Relaxed structures: amorphous SiO2/HfO2 with an oxide layer of 75% Sn and 25% Ta

Each slab has the added oxide between SiO2 below and HfO2 above. Learned potentials melted, quenched and relaxed it. DFT then relaxed only its middle, for up to 12 steps.

A slab (Hf24O113Si24Sn6Ta2), relaxed in r2SCAN:
169
Lattice="10.5 0 0 0 10.5 0 0 0 30" pbc="T T F"
O 6.931 1.698 5.465
O 6.355 4.455 5.695
O 7.755 9.486 5.689
O 8.863 3.273 5.814
O 6.727 7.056 5.964
Si 7.271 3.165 6.109
O 9.401 7.14 6.052
Si 6.895 0.259 6.267
O 0.881 2.665 6.302
O 5.298 10.439 6.269
O 4.234 6.1 6.379
Si 8.002 7.991 6.351
Si 5.842 5.8 6.51
O 1.516 6.285 6.518
O 3.029 1.208 6.887
O 3.01 3.944 6.909
Si 10.006 3.238 6.951
Si 2.876 5.554 7.103
Si 10.464 6.344 7.058
Si 2.219 2.569 7.221
O 10.113 4.796 7.397
Si 4.367 0.51 7.473
O 7.133 3.147 7.722
O 7.339 0.576 7.825
O 8.03 8.326 7.936
O 6.109 5.636 8.097
O 9.803 2.257 8.27
O 5.075 1.674 8.375
O 4.183 9.731 8.435
O 10.271 7.116 8.482
Si 6.678 1.872 8.592
O 2.779 5.827 8.703
O 1.797 2.549 8.801
Si 8.895 7.682 9.141
Si 0.414 1.989 9.417
Si 6.366 6.324 9.565
O 5.584 7.75 9.583
O 0.457 0.402 9.77
O 7.956 6.552 9.792
Si 4.402 8.849 9.783
O 6.92 2.26 10.118
Si 2.595 6.412 10.182
O 3.089 7.967 10.199
O 9.432 8.703 10.251
O 0.1 2.874 10.713
O 8.584 0.529 10.798
O 1.114 6.291 10.837
Si 9.91 10.135 10.757
O 5.979 5.432 10.879
O 4.769 9.917 10.949
O 3.459 5.391 11.08
Si 7.62 1.637 11.421
Si 4.785 4.949 11.851
O 8.462 2.748 12.245
Si 10.056 3.094 12.21
O 4.821 3.371 12.175
O 0.014 10.094 12.245
O 6.532 0.902 12.35
Si 0.679 6.01 12.372
Si 5.44 10.169 12.41
O 10.334 4.629 12.602
O 10.297 7.232 12.928
O 6.072 8.759 12.856
O 0.357 2.063 13.185
O 1.995 5.89 13.293
O 4.377 0.409 13.447
O 4.619 5.739 13.365
Si 0.062 0.503 13.579
O 7.668 6.183 13.729
Sn 4.627 2.395 13.89
Si 3.185 5.396 14.223
Sn 6.235 7.426 14.339
O 9.164 0.542 14.387
O 3.064 3.751 14.476
O 1.195 10.312 14.482
Sn 9.28 6.915 14.559
O 5.913 3.491 14.897
O 8.018 8.367 15.19
O 6.373 0.469 15.349
O 4.928 8.541 15.308
O 3.897 1.603 15.634
O 3.115 6.106 15.65
Sn 8.14 10.261 15.81
O 6.09 6.22 15.948
O 0.145 6.612 15.88
Ta 4.674 10.266 15.935
Si 1.366 10.404 16.099
O 2.82 9.807 16.44
O 1.173 1.463 16.489
Sn 2.545 2.861 16.485
Ta 5.986 4.485 16.473
O 0.277 9.508 16.903
O 1.12 4.191 17
O 4.188 3.906 17.098
O 7.634 3.925 17.054
Hf 1.666 6.164 17.05
O 5.085 10.247 17.739
O 8.02 10.402 17.708
O 2.757 7.682 18.416
O 5.883 5.181 18.629
O 2.572 2.504 18.723
O 0.662 6.737 18.747
O 9.132 7.853 18.745
O 2.483 5.058 18.85
Hf 0.571 8.826 18.801
O 9.41 2.553 18.887
O 5.9 2.66 18.911
O 9.447 4.984 18.864
O 5.923 8.108 18.98
Hf 0.599 3.856 19.126
Hf 7.731 3.912 19.076
Hf 4.027 9.095 19.054
Hf 4.226 3.986 19.201
Sn 7.694 9.094 19.166
O 2.134 10.111 19.336
O 9.959 10.13 19.801
O 7.441 0.185 20.32
Hf 2.54 1.282 20.341
Hf 2.323 6.517 20.317
Hf 9.52 6.476 20.277
Hf 5.944 6.555 20.346
O 4.338 0.173 20.367
Hf 9.288 1.311 20.403
Hf 5.893 1.424 20.43
O 7.638 5.42 20.489
O 4.225 5.432 20.616
O 0.719 2.333 20.719
O 0.705 5.145 20.722
O 4.111 2.674 20.847
O 0.718 7.893 20.841
O 4.035 7.94 20.785
O 7.648 2.672 20.854
O 7.682 7.901 20.876
O 2.412 1.488 22.495
O 5.914 1.488 22.495
O 9.41 1.482 22.492
O 2.406 6.737 22.493
O 5.912 6.739 22.49
O 9.415 6.732 22.491
O 2.412 4.013 22.684
O 5.911 4.014 22.681
O 9.411 4.008 22.687
O 2.412 9.263 22.685
O 5.911 9.265 22.682
O 9.413 9.259 22.684
Hf 0.662 2.894 22.976
Hf 4.161 2.897 22.976
Hf 7.66 2.895 22.977
Hf 0.661 8.143 22.977
Hf 4.16 8.149 22.974
Hf 7.661 8.146 22.972
Hf 2.412 0.23 24.077
Hf 5.912 0.231 24.075
Hf 9.412 0.228 24.075
Hf 2.411 5.481 24.075
Hf 5.912 5.482 24.072
Hf 9.412 5.48 24.076
O 0.659 1.52 24.447
O 4.162 1.522 24.447
O 4.16 6.772 24.443
O 7.661 6.773 24.443
O 7.662 1.522 24.451
O 0.663 4.329 24.502
O 4.162 4.332 24.502
O 7.659 4.332 24.502
O 0.659 6.77 24.452
O 0.662 9.579 24.503
O 4.163 9.58 24.503
O 7.66 9.58 24.499

A slab (Hf24O113Si24Sn6Ta2), relaxed in r2SCAN:
169
Lattice="10.5 0 0 0 10.5 0 0 0 30" pbc="T T F"
O 0.493 5.216 5.46
O 2.573 7.153 5.647
O 10.473 7.84 5.902
O 10.097 2.412 6.063
Si 1.056 6.641 6.085
O 5.292 7.533 6.167
O 3.752 9.564 6.199
O 7.954 8.522 6.313
Si 0.107 3.94 6.451
O 7.368 5.939 6.527
Si 3.743 7.962 6.5
O 5.491 1.182 6.666
Si 6.806 7.455 6.783
O 10.063 10.273 6.79
O 2.925 1.389 6.938
Si 9.496 8.738 6.855
Si 4.159 0.345 7.092
O 8.011 1.134 7.199
Si 9.605 1.288 7.171
O 1.523 3.655 7.156
O 6.892 3.44 7.32
O 9.396 4.462 7.389
Si 6.64 1.864 7.597
Si 7.82 4.749 7.553
O 1.114 6.364 7.677
Si 2.595 2.684 7.829
O 3.906 3.559 8.148
O 3.295 7.754 8.064
O 6.683 7.696 8.395
O 9.544 8.254 8.416
O 5.128 5.672 8.616
O 4.412 10.347 8.628
O 10.08 1.79 8.665
Si 2.109 6.927 8.809
O 7.615 5.301 9.071
O 6.284 1.548 9.162
O 2.072 2.208 9.265
Si 4.027 4.717 9.269
Si 6.416 6.373 9.279
O 2.733 5.628 9.561
Si 5.404 0.346 9.816
Si 0.534 2.497 9.769
Si 10.343 8.534 9.809
O 1.261 7.759 9.861
O 10.447 3.989 10.104
O 0.235 10.077 10.066
O 6.316 9.662 10.475
O 4.363 3.914 10.689
O 5.986 6.993 10.72
O 4.324 0.945 10.873
O 9.518 8.2 11.121
O 0.572 1.807 11.212
O 8.771 5.838 11.413
Si 0.597 0.231 11.497
Si 9.713 4.51 11.48
Si 6.145 8.414 11.543
O 6.237 2.098 11.935
O 8.584 3.397 11.877
Si 4.914 3.14 12.008
O 1.963 10.127 12.142
Si 8.849 7.246 12.234
Sn 3.818 0.114 12.547
O 7.418 8.021 12.509
O 4.891 8.912 12.47
O 0.38 4.809 12.559
O 9.934 0.089 12.663
Si 7.21 3.2 12.677
O 5.926 4.26 12.757
O 3.833 2.338 13.067
O 9.677 6.958 13.584
O 1.035 1.842 13.835
Si 10.454 0.681 14.06
O 1.963 7.179 14.127
O 7.62 2.834 14.171
Ta 0.614 5.7 14.281
O 3.578 10.339 14.566
Sn 2.53 2.643 14.809
O 2.181 4.546 14.777
O 0.673 10 14.929
O 9.951 4.246 15.033
Sn 2.374 8.742 15.123
O 9.28 1.084 15.179
Si 7.834 1.918 15.446
O 6.573 0.9 15.555
O 4.474 8.314 15.799
O 0.152 6.431 16.097
O 3.904 1.99 16.206
Hf 4.993 10.492 16.272
O 1.34 2.006 16.588
Sn 6.039 7.328 16.602
Hf 9.531 5.011 16.744
O 7.985 2.814 16.771
Sn 0.247 0.263 16.869
O 7.495 5.991 16.861
O 1.97 9.4 16.929
O 6.538 9.167 16.993
O 9.498 9.299 17.166
Sn 2.823 2.038 18.025
O 4.053 0.163 18.099
O 9.237 1.02 18.323
O 0.521 4.649 18.273
Hf 8.02 9.666 18.388
O 3.192 4.027 18.483
O 5.77 6.892 18.487
O 6.594 0.729 18.575
O 8.627 4.372 18.632
O 3.329 7.466 18.603
O 1.337 0.594 18.722
Hf 7.57 2.506 18.823
O 6.184 4.153 18.818
O 0.837 7.545 18.867
O 8.272 7.613 18.86
Hf 2.15 5.8 18.959
Hf 2.223 9.131 18.97
Ta 7.428 5.87 19.121
O 3.759 2.042 19.85
Hf 5.12 0.428 20.048
Hf 4.673 3.895 20.106
Hf 10.157 4.154 20.147
Hf 10.301 0.83 20.164
Hf 4.764 7.554 20.167
Hf 9.905 7.778 20.212
O 9.008 9.639 20.182
O 8.912 2.457 20.332
O 3.733 5.711 20.349
O 3.701 9.352 20.335
O 6.217 9.208 20.449
O 8.941 5.901 20.466
O 6.172 2.294 20.585
O 0.939 2.5 20.591
O 1.069 5.666 20.643
O 0.951 9.396 20.624
O 6.303 5.987 20.663
O 5.075 0.603 22.263
O 10.326 0.6 22.259
O 5.075 4.107 22.265
O 10.327 4.102 22.255
O 5.074 7.603 22.266
O 10.324 7.601 22.256
O 7.605 0.599 22.449
O 2.355 0.6 22.463
O 2.356 4.098 22.459
O 7.605 4.1 22.451
O 2.355 7.601 22.461
O 7.602 7.597 22.457
Hf 1.242 2.349 22.744
Hf 6.49 2.349 22.741
Hf 1.243 5.85 22.741
Hf 6.488 5.847 22.748
Hf 1.242 9.349 22.744
Hf 6.49 9.35 22.743
Hf 9.076 0.597 23.841
Hf 9.078 4.097 23.84
Hf 9.079 7.596 23.842
Hf 3.829 0.6 23.851
Hf 3.828 4.099 23.852
Hf 3.828 7.6 23.853
O 5.125 2.353 24.217
O 10.373 2.352 24.215
O 10.374 5.847 24.212
O 5.125 5.85 24.227
O 10.374 9.346 24.215
O 5.127 9.352 24.221
O 2.683 2.35 24.276
O 7.932 2.347 24.264
O 7.933 5.845 24.27
O 2.682 5.85 24.272
O 2.684 9.35 24.276
O 7.933 9.351 24.265

A slab (Hf24O113Si24Sn6Ta2), relaxed in r2SCAN:
169
Lattice="10.5 0 0 0 10.5 0 0 0 29" pbc="T T F"
O 1.396 0.926 5.054
O 4.021 1.155 5.096
O 2.792 8.955 5.101
O 6.609 2.054 5.25
O 0.823 3.657 5.36
Si 2.76 0.124 5.515
O 9.337 1.757 5.502
O 4.731 3.863 5.625
O 4.261 6.503 5.551
Si 0.438 2.083 5.745
Si 5.057 2.26 5.782
O 1.676 6.366 5.949
Si 2.963 7.455 5.932
O 9.622 5.495 6.161
Si 7.914 2.068 6.255
Si 0.707 5.04 6.298
Si 5.08 5.308 6.35
O 6.716 5.609 6.362
Si 8.201 5.135 6.931
O 8.079 3.522 6.959
O 2.84 0.066 7.134
O 0.707 1.94 7.327
O 7.493 1.018 7.445
O 5.08 1.998 7.395
O 3.342 8.028 7.409
O 5.368 9.921 7.709
O 1.086 4.467 7.811
O 4.499 5.243 7.879
Si 3.788 9.513 7.902
Si 6.01 0.874 8.124
O 8.447 5.785 8.388
Si 0.792 3.009 8.529
Si 3.894 5.777 9.317
O 8.825 8.109 9.324
O 2.106 2.673 9.382
O 9.994 2.867 9.428
O 2.414 6.527 9.482
O 3.792 9.372 9.527
O 9.477 0.207 9.706
O 5.963 1.068 9.716
Si 8.868 6.528 9.732
O 4.863 6.924 9.942
O 10.408 6.138 10.084
O 3.867 4.442 10.239
O 0.67 8.608 10.316
Si 9.616 9.182 10.254
Si 9.434 1.704 10.393
Si 1.192 7.041 10.403
Si 4.633 8.422 10.556
O 7.984 2.363 10.676
Si 2.7 3.386 10.699
O 6.129 8.819 11.036
Si 6.628 1.615 11.096
O 8.052 6.187 11.093
O 1.547 4.275 11.381
O 3.168 2.164 11.643
O 10.298 1.478 11.735
O 8.822 9.052 11.675
O 3.632 8.474 11.83
O 5.663 2.521 11.97
O 1.574 6.853 12.039
O 7.115 0.442 12.066
Si 7.261 9.352 12.089
O 9.46 4.499 12.63
Si 8.221 5.565 12.608
Si 4.276 2.395 12.808
Si 2.662 7.8 12.9
O 6.77 4.952 12.97
Sn 0.875 4.839 13.1
O 3.953 3.921 13.296
Sn 10.026 1.979 13.571
O 7.001 8.901 13.591
O 8.692 6.631 13.763
O 3.603 6.773 13.761
Sn 5.12 5.316 13.933
O 1.865 8.809 13.867
O 4.242 1.316 13.966
O 0.976 3.133 14.08
O 8.24 2.265 14.259
O 1.076 6.036 14.661
O 10.019 0.359 14.809
Sn 7.65 7.737 14.993
O 5.919 6.713 15.133
O 4.407 9.139 15.365
Hf 1.036 9.698 15.463
O 6.454 0.608 15.65
O 4.068 5.095 15.689
Sn 4.44 0.591 15.82
Hf 3.933 7.392 15.844
Ta 8.064 1.413 15.944
O 2.348 0.601 16.049
O 9.887 8.247 15.973
Ta 0.433 6.496 16.36
O 2.251 3.304 16.495
O 9.526 5.366 16.614
O 2.042 8.095 16.568
O 4.756 2.565 16.671
Si 3.719 3.854 16.674
O 9.821 2.154 16.828
O 7.388 2.93 16.766
O 7.344 8.489 16.763
Hf 1.305 1.954 17.526
O 1.63 5.674 17.509
O 8.094 0.255 17.729
O 0.598 10.075 17.667
O 4.469 7.298 17.759
O 4.647 10.194 17.818
Hf 9.114 3.787 17.916
O 7.332 5.02 18.05
Hf 9.169 9.021 18.027
O 4.28 4.467 18.107
Hf 6.069 3.399 18.335
Hf 5.95 8.559 18.373
O 0.089 7.481 18.48
O 0.505 3.55 18.621
Sn 1.788 8.626 18.601
O 2.718 1.721 18.856
O 7.897 7.837 19.005
O 8.088 2.666 19.243
O 5.745 1.818 19.473
Hf 0.917 5.455 19.46
Hf 4.11 0.613 19.57
Hf 4.112 5.916 19.59
O 2.418 7.039 19.631
Hf 7.663 0.789 19.691
Hf 7.492 6.048 19.725
O 9.377 5.102 19.823
O 5.711 7.16 19.867
O 9.201 9.929 19.92
O 2.667 9.687 19.996
O 6.046 9.85 19.993
O 2.553 4.584 20.147
O 5.895 4.601 20.093
O 0.68 0.532 21.732
O 4.189 0.532 21.735
O 7.679 0.533 21.735
O 0.684 5.784 21.732
O 4.188 5.781 21.733
O 7.682 5.783 21.733
O 0.684 3.252 21.922
O 4.186 3.251 21.924
O 7.688 3.253 21.925
O 0.68 8.504 21.936
O 4.183 8.503 21.933
O 7.678 8.502 21.934
Hf 2.436 4.367 22.21
Hf 5.936 4.369 22.21
Hf 9.435 4.367 22.212
Hf 2.431 9.614 22.217
Hf 5.931 9.619 22.222
Hf 9.428 9.616 22.219
Hf 0.682 1.78 23.316
Hf 4.184 1.78 23.317
Hf 7.684 1.781 23.319
Hf 0.68 7.026 23.322
Hf 4.182 7.027 23.322
Hf 7.678 7.027 23.323
O 2.432 0.481 23.689
O 5.932 0.484 23.698
O 9.429 0.481 23.691
O 2.433 2.922 23.735
O 5.934 2.927 23.737
O 9.436 2.925 23.741
O 2.431 5.727 23.688
O 5.933 5.729 23.692
O 9.432 5.729 23.69
O 2.431 8.17 23.744
O 9.428 8.171 23.746
O 5.929 8.174 23.751

A slab (Hf24O113Si24Sn6Ta2), relaxed in r2SCAN:
169
Lattice="10.5 0 0 0 10.5 0 0 0 30" pbc="T T F"
O 1.267 0.123 5.495
O 0.49 7.967 5.599
O 6.557 0.323 5.689
O 2.345 2.781 5.667
O 9.202 10.196 5.735
O 3.813 0.568 5.806
O 9.549 5.747 5.987
Si 2.338 1.19 6.124
O 5.148 8.707 6.096
Si 0.176 9.542 6.067
O 1.743 5.409 6.152
O 7.135 4.186 6.313
O 4.388 4.452 6.38
Si 0.481 6.482 6.385
O 7.004 6.656 6.408
Si 5.132 10.328 6.352
Si 2.765 4.144 6.522
Si 7.849 10.387 6.62
Si 8.097 5.47 6.688
Si 6.256 7.944 7.027
Si 5.749 4.013 7.203
O 7.51 8.94 7.291
O 1.971 1.234 7.708
O 0.181 9.492 7.681
O 5.652 2.505 7.757
O 7.8 0.941 7.881
O 5.297 0.058 7.978
O 0.517 6.892 7.959
O 2.685 3.723 8.092
O 8.501 5.274 8.264
O 5.387 7.601 8.357
Si 6.307 1.23 8.529
O 5.978 4.854 8.594
Si 0.326 8.301 8.749
Si 2.272 2.344 8.837
Si 7.46 4.589 9.303
O 9.353 8.048 9.427
O 0.929 2.827 9.655
O 7.833 3.062 9.728
Si 4.892 7.726 9.879
O 3.318 1.927 10
O 1.258 8.683 10.023
O 6.098 1.112 10.131
O 3.559 6.886 10.171
O 4.68 9.289 10.283
O 7.322 9.419 10.307
Si 8.683 8.702 10.728
O 1.92 5.095 10.788
O 7.623 5.245 10.783
Si 5.973 10.137 10.787
Si 0.998 3.788 10.989
O 5.96 7.178 10.958
O 1.576 0.469 11.18
Si 0.806 9.597 11.321
O 9.703 9.823 11.286
O 10.025 4.252 11.386
Si 3.06 6.009 11.444
Si 2.642 1.622 11.462
Sn 8.427 3.133 11.673
Si 7.172 6.487 11.726
O 8.368 7.562 11.856
O 1.862 2.897 12.066
O 4.289 5.233 12.182
O 5.875 10.164 12.399
O 3.766 1.154 12.496
O 2.442 6.891 12.64
O 6.782 2.817 12.669
O 1.087 9.002 12.782
O 9.541 2.19 13.022
O 6.74 5.743 13.081
Si 4.519 10.432 13.234
Si 5.173 5.509 13.533
Si 2.279 8.209 13.534
O 3.592 9.17 13.489
O 4.803 6.818 14.372
Hf 6.163 2.395 14.475
O 4.995 4.16 14.479
O 4.994 0.618 14.623
O 7.798 0.638 14.76
Sn 9.279 2.05 14.954
O 1.848 7.92 15.049
O 7.261 8.169 15.335
O 7.736 3.202 15.453
O 0.563 2.301 15.794
Sn 8.326 9.634 16.012
O 10.355 9.404 16.065
Sn 5.662 7.304 16.164
O 1.03 5.616 16.272
O 5.229 2.455 16.359
O 6.486 5.336 16.422
Hf 4.344 0.617 16.64
Ta 0.723 7.496 16.561
O 2.474 0.276 16.673
Hf 4.531 4.506 16.674
O 5.147 9.278 16.832
O 4.047 6.37 16.905
O 9.08 0.992 16.973
O 9.404 7.129 16.983
Sn 0.629 0.648 17.133
O 9.437 3.967 17.312
Ta 0.789 4.047 17.365
Hf 7.464 3.928 17.472
O 2.867 3.808 17.585
O 7.845 9.396 18.035
O 6.318 7.394 18.228
O 1.34 8.017 18.199
O 0.985 2.228 18.438
O 4.947 0.679 18.537
O 5.496 4.153 18.504
O 7.2 2.171 18.558
Sn 8.286 7.207 18.604
Hf 5.773 9.323 18.823
O 0.987 4.931 18.941
O 0.002 10.357 18.949
Hf 8.458 0.693 19.017
O 7.83 5.307 19.04
Hf 2.807 4.213 19.666
O 4.142 8.813 19.775
O 9.421 7.891 20.015
Hf 5.688 1.907 20.108
Hf 0.758 8.567 20.13
O 3.926 2.668 20.16
Hf 6.095 5.161 20.195
O 4.087 5.704 20.178
O 6.805 0.049 20.267
Hf 0.683 1.571 20.407
O 9.279 1.757 20.377
O 1.558 3.301 20.944
O 6.708 3.419 20.938
O 6.292 7.024 20.904
O 2.036 7.208 20.915
O 1.552 10.297 20.946
Hf 4.124 7.526 21.109
O 0.273 1.619 22.564
O 5.519 1.624 22.57
O 0.264 5.122 22.568
O 5.516 5.118 22.555
O 0.266 8.613 22.57
O 5.519 8.614 22.563
O 2.797 1.617 22.763
O 8.046 1.621 22.758
O 2.79 5.118 22.756
O 8.043 5.121 22.767
O 2.794 8.616 22.758
O 8.045 8.622 22.771
Hf 1.68 3.367 23.047
Hf 6.929 3.371 23.048
Hf 6.931 6.87 23.048
Hf 1.682 10.367 23.049
Hf 1.676 6.868 23.052
Hf 6.932 10.371 23.053
Hf 9.516 1.62 24.147
Hf 4.267 5.117 24.14
Hf 4.265 8.615 24.145
Hf 4.265 1.618 24.152
Hf 9.514 5.119 24.155
Hf 9.517 8.619 24.157
O 0.309 3.371 24.52
O 5.559 3.374 24.52
O 0.308 6.87 24.53
O 5.558 6.864 24.516
O 0.31 10.37 24.52
O 5.558 10.367 24.521
O 3.118 3.369 24.573
O 8.368 3.368 24.577
O 3.118 6.867 24.572
O 8.367 6.871 24.582
O 3.119 10.366 24.576
O 8.37 10.376 24.581

A slab (Hf24O113Si24Sn6Ta2), relaxed in r2SCAN:
169
Lattice="10.5 0 0 0 10.5 0 0 0 30" pbc="T T F"
O 7.506 3.908 5.395
O 5.923 6.235 5.585
O 10.264 2.8 5.673
Si 8.931 3.667 6.181
O 4.933 3.802 6.228
Si 6.281 4.722 6.156
O 3.517 6.931 6.214
O 5.306 8.948 6.227
O 1.143 0.468 6.303
O 2.437 2.69 6.309
O 4.754 1.205 6.521
O 9.44 5.187 6.491
Si 5.055 7.336 6.45
Si 0.943 2.064 6.588
O 1.452 8.335 6.709
Si 3.985 2.627 6.857
O 1.377 5.684 7.034
Si 2.263 7.018 7.217
Si 4.836 10.209 7.185
Si 1.723 9.815 7.288
O 8.547 2.899 7.564
O 6.855 5.044 7.646
O 3.308 9.922 7.613
Si 10.419 5.594 7.712
O 5.298 7.05 8.038
O 0.447 2.175 8.158
O 3.798 2.827 8.462
O 10.167 6.987 8.489
O 5.816 10.239 8.491
Si 6.586 6.3 8.63
Si 9.658 3 8.743
O 7.691 7.498 8.695
O 1.031 9.946 8.709
O 2.628 7.058 8.797
O 10.247 4.505 8.895
Si 9.06 7.526 9.542
O 9.071 9.072 9.915
Si 4.121 3.204 9.986
Si 6.029 10.441 10.074
O 9.075 2.635 10.193
O 3.94 4.838 10.211
O 6.436 5.883 10.168
O 4.816 0.974 10.312
Si 2.095 7.101 10.339
Si 1.086 9.907 10.287
O 5.719 3.311 10.447
O 7.513 0.47 10.483
O 1.007 8.32 10.623
O 10.404 0.39 10.85
Si 5.441 4.869 10.891
O 1.469 5.745 10.884
O 9.067 6.748 10.934
Si 8.902 10.265 10.946
O 2.434 10.48 10.921
O 3.196 2.513 11.175
O 5.713 9.273 11.181
Si 3.597 0.952 11.377
O 3.281 7.571 11.355
Si 9.387 3.188 11.696
O 0.427 3.424 11.913
O 8.468 4.495 12.027
Si 8.948 6.031 12.366
O 5.329 5.081 12.457
O 8.908 9.947 12.582
O 4.236 0.337 12.74
Sn 1.436 4.923 12.708
Si 5.231 9.523 12.736
O 8.914 2.04 12.776
Si 3.073 7.636 12.96
O 10.307 6.028 13.225
O 7.714 6.734 13.234
O 4.523 8.21 13.409
O 2.002 8.797 13.467
Si 9.225 0.704 13.592
O 2.635 6.264 13.63
O 6.459 9.721 13.727
O 2.106 3.568 14.01
Sn 6.377 5.447 14.002
O 0.242 0.436 14.235
Sn 0.499 8.939 14.61
O 7.518 4.013 14.663
O 8.306 0.683 14.894
O 9.337 8.113 14.903
Hf 7.429 8.492 14.909
O 5.211 2.217 15.129
O 4.727 5.029 15.071
Sn 3.561 3.304 15.249
Hf 7.103 2.279 15.368
O 6.326 6.863 15.54
O 2.774 1.681 16.173
Sn 0.979 1.079 16.464
O 0.554 9.564 16.493
Hf 4.697 6.247 16.676
O 7.165 9.206 16.687
O 3.524 7.813 16.84
O 10.41 2.646 16.968
O 3.426 4.448 16.992
O 7.589 2.598 17.217
O 1.399 0.25 18.377
O 5.454 5.098 18.382
O 5.537 7.577 18.36
Hf 0.09 3.843 18.524
O 1.462 5.459 18.487
O 8.911 7.802 18.48
O 5.235 10.124 18.537
O 8.837 10.435 18.531
O 8.777 4.854 18.556
Sn 3.698 8.783 18.608
Hf 7.118 8.929 18.586
O 5.267 2.539 18.652
Hf 7 3.695 18.675
Hf 0.028 9.057 18.685
Hf 3.624 3.689 18.831
O 1.789 8.106 18.832
O 1.819 2.855 18.888
O 10.112 2.258 19.873
Hf 5.214 1.005 19.988
O 7.357 2.194 19.97
Hf 5.468 6.346 20.047
Hf 8.847 6.329 19.992
Ta 1.73 6.452 20.02
Ta 8.779 0.932 20.107
Hf 1.795 1.199 20.066
O 3.617 7.324 20.109
O 0.075 7.461 20.319
O 7.135 7.462 20.269
O 3.401 10.139 20.319
O 3.58 2.126 20.384
O 3.479 4.926 20.413
O 7.083 10.216 20.439
O 6.996 4.896 20.488
O 0.105 4.96 20.489
O 10.474 10.211 20.49
O 1.777 0.793 22.126
O 5.278 0.797 22.126
O 8.778 0.792 22.127
O 1.776 6.04 22.11
O 5.274 6.045 22.11
O 8.78 6.041 22.113
O 1.777 3.511 22.311
O 5.279 3.516 22.313
O 8.781 3.511 22.309
O 1.776 8.766 22.317
O 5.279 8.769 22.321
O 8.777 8.765 22.317
Hf 0.029 4.628 22.592
Hf 3.527 4.627 22.592
Hf 7.031 4.627 22.59
Hf 0.027 9.88 22.609
Hf 3.527 9.88 22.608
Hf 7.029 9.881 22.611
Hf 1.778 2.043 23.709
Hf 5.279 2.045 23.708
Hf 8.78 2.045 23.708
Hf 1.776 7.287 23.699
Hf 5.277 7.287 23.699
Hf 8.777 7.289 23.701
O 0.031 0.746 24.085
O 3.529 0.745 24.084
O 7.029 0.748 24.085
O 0.028 3.19 24.127
O 3.527 3.188 24.125
O 7.031 3.19 24.123
O 0.031 5.991 24.069
O 3.526 5.99 24.067
O 7.026 5.993 24.063
O 0.025 8.433 24.131
O 3.526 8.431 24.129
O 7.028 8.433 24.132
